Relaxed structures: P4/nmm TmOI(001) on I4/mmm Ba2ZrO4(001)

5 cells of TmOI(001) on 4 of Ba2ZrO4(001), with [2-10] along [010]; the film is strained by −2.9% and −2.9% in the plane and +3.1% along its normal. The learned potential PET-MAD placed the film on the substrate, for up to three pairs of terminations. DFT then relaxed up to 6 Å on each side of the interface, with the rest of the substrate held and the rest of the film rigid, and the same atoms of each slab alone.

The interface (24 Ba, 20 I, 68 O, 20 Tm and 12 Zr atoms), relaxed in r2SCAN+rVV10:
144
Lattice="8.3632 0 0 0 8.3632 0 0 0 50.4" pbc="T T F"
O 4.17 0.004 6.837
O 8.352 0.004 6.837
O 4.17 4.186 6.837
O 8.352 4.186 6.837
Ba 2.094 2.093 6.955
Ba 6.276 2.093 6.955
Ba 2.094 6.275 6.955
Ba 6.276 6.275 6.955
Zr 4.179 0.002 8.902
Zr 8.36 0.002 8.902
O 4.175 2.093 8.907
O 8.357 2.093 8.907
O 2.086 4.179 8.905
Zr 4.179 4.184 8.902
O 6.268 4.179 8.905
Zr 8.36 4.184 8.902
O 4.175 6.275 8.907
O 8.357 6.275 8.907
O 2.086 8.36 8.905
O 6.268 8.36 8.905
Ba 2.088 2.091 10.91
Ba 6.269 2.091 10.91
Ba 2.088 6.273 10.91
Ba 6.269 6.273 10.91
O 4.176 0.008 11.052
O 8.358 0.008 11.052
O 4.176 4.19 11.052
O 8.358 4.19 11.052
O 2.091 2.091 13.515
O 6.272 2.091 13.515
O 2.091 6.272 13.515
O 6.272 6.272 13.515
Ba 0 0 13.651
Ba 4.182 0 13.651
Ba 0 4.182 13.651
Ba 4.182 4.182 13.651
O 2.091 0 15.633
O 6.272 0 15.633
O 0 2.091 15.633
Zr 2.091 2.091 15.633
O 4.182 2.091 15.633
Zr 6.272 2.091 15.633
O 2.091 4.182 15.633
O 6.272 4.182 15.633
O 0 6.272 15.633
Zr 2.091 6.272 15.633
O 4.182 6.272 15.633
Zr 6.272 6.272 15.633
Ba 0 0 17.616
Ba 4.182 0 17.616
Ba 0 4.182 17.616
Ba 4.182 4.182 17.616
O 2.091 2.091 17.752
O 6.272 2.091 17.752
O 2.091 6.272 17.752
O 6.272 6.272 17.752
O 4.176 0.093 20.236
O 4.188 4.078 20.233
O 0.011 4.284 20.232
O 0.001 8.275 20.235
Ba 2.113 2.09 20.364
Ba 6.251 2.088 20.365
Ba 2.069 6.276 20.365
Ba 6.295 6.274 20.361
O 8.356 2.096 22.249
O 4.171 6.269 22.245
Zr 0.002 0.004 22.376
O 2.09 0.017 22.381
Zr 4.179 0.002 22.376
Zr 0.007 4.185 22.37
O 2.097 4.167 22.374
Zr 4.185 4.175 22.37
O 6.279 4.192 22.366
O 6.271 8.353 22.368
O 4.195 2.088 22.495
O 0.019 6.277 22.487
Ba 2.013 2.094 24.349
Ba 6.348 2.098 24.334
Ba 2.179 6.262 24.336
Ba 6.203 6.273 24.291
O 8.346 0.212 24.436
O 0.016 4.007 24.434
O 4.198 4.36 24.433
O 4.172 8.157 24.436
I 4.475 1.157 27.834
I 2.795 4.492 27.843
I 1.133 7.842 27.84
I 7.825 2.818 27.853
I 6.143 6.165 27.9
Tm 6.984 0.322 29.771
Tm 1.966 1.987 29.771
Tm 5.309 3.65 29.771
Tm 0.3 5.331 29.772
Tm 3.629 7.006 29.77
O 2.8 0.314 30.873
O 0.293 1.151 30.874
O 6.146 1.986 30.88
O 3.637 2.821 30.875
O 1.13 3.659 30.875
O 6.984 4.494 30.87
O 4.472 5.33 30.868
O 1.965 6.168 30.879
O 7.82 7.006 30.87
O 5.308 7.842 30.868
Tm 4.473 1.147 31.978
Tm 7.82 2.825 31.978
Tm 2.804 4.495 31.978
Tm 6.146 6.168 31.97
Tm 1.126 7.842 31.978
I 6.983 0.314 33.883
I 1.965 1.986 33.883
I 5.31 3.659 33.883
I 0.292 5.332 33.883
I 3.638 7.004 33.883
I 4.473 1.151 37.232
I 7.819 2.824 37.232
I 2.801 4.497 37.232
I 6.146 6.169 37.232
I 1.128 7.842 37.232
Tm 6.983 0.315 39.157
Tm 1.965 1.988 39.157
Tm 5.31 3.66 39.157
Tm 0.292 5.333 39.157
Tm 3.637 7.006 39.157
O 2.804 0.314 40.311
O 0.294 1.15 40.311
O 6.149 1.987 40.311
O 3.64 2.823 40.311
O 1.131 3.66 40.311
O 6.985 4.495 40.311
O 4.476 5.332 40.311
O 1.967 6.168 40.311
O 7.822 7.005 40.311
O 5.312 7.841 40.311
Tm 4.478 1.151 41.469
Tm 7.824 2.824 41.469
Tm 2.805 4.496 41.469
Tm 6.151 6.169 41.469
Tm 1.133 7.841 41.469
I 6.985 0.314 43.414
I 1.967 1.986 43.414
I 5.313 3.659 43.414
I 0.295 5.332 43.414
I 3.64 7.004 43.414

The strained slab of P4/nmm TmOI(001) alone (20 I, 20 O and 20 Tm atoms), relaxed in r2SCAN+rVV10:
60
Lattice="8.3632 0 0 0 8.3632 0 0 0 28.8" pbc="T T F"
I 4.473 1.153 6.698
I 7.818 2.826 6.698
I 2.8 4.499 6.698
I 6.146 6.171 6.698
I 1.128 7.844 6.698
Tm 6.982 0.317 8.611
Tm 1.964 1.99 8.611
Tm 5.31 3.663 8.611
Tm 0.292 5.335 8.611
Tm 3.637 7.008 8.611
O 2.801 0.317 9.715
O 0.292 1.154 9.715
O 6.146 1.99 9.715
O 3.637 2.826 9.715
O 1.128 3.663 9.715
O 6.982 4.499 9.715
O 4.473 5.335 9.715
O 1.964 6.172 9.715
O 7.819 7.008 9.715
O 5.31 7.844 9.715
Tm 4.473 1.154 10.819
Tm 7.819 2.826 10.819
Tm 2.801 4.499 10.819
Tm 6.146 6.172 10.819
Tm 1.128 7.844 10.819
I 6.982 0.318 12.735
I 1.964 1.99 12.735
I 5.31 3.663 12.735
I 0.292 5.335 12.735
I 3.637 7.008 12.735
I 4.473 1.155 16.085
I 7.818 2.828 16.085
I 2.8 4.5 16.085
I 6.146 6.173 16.085
I 1.128 7.846 16.085
Tm 6.982 0.319 18.01
Tm 1.964 1.992 18.01
Tm 5.309 3.664 18.01
Tm 0.291 5.337 18.01
Tm 3.637 7.009 18.01
O 2.803 0.318 19.164
O 0.294 1.154 19.164
O 6.149 1.991 19.164
O 3.639 2.826 19.164
O 1.131 3.663 19.164
O 6.985 4.499 19.164
O 4.476 5.336 19.164
O 1.967 6.172 19.164
O 7.821 7.009 19.164
O 5.312 7.844 19.164
Tm 4.478 1.155 20.322
Tm 7.823 2.827 20.322
Tm 2.805 4.5 20.322
Tm 6.15 6.173 20.322
Tm 1.132 7.845 20.322
I 6.985 0.317 22.267
I 1.967 1.99 22.267
I 5.312 3.663 22.267
I 0.294 5.335 22.267
I 3.639 7.008 22.267
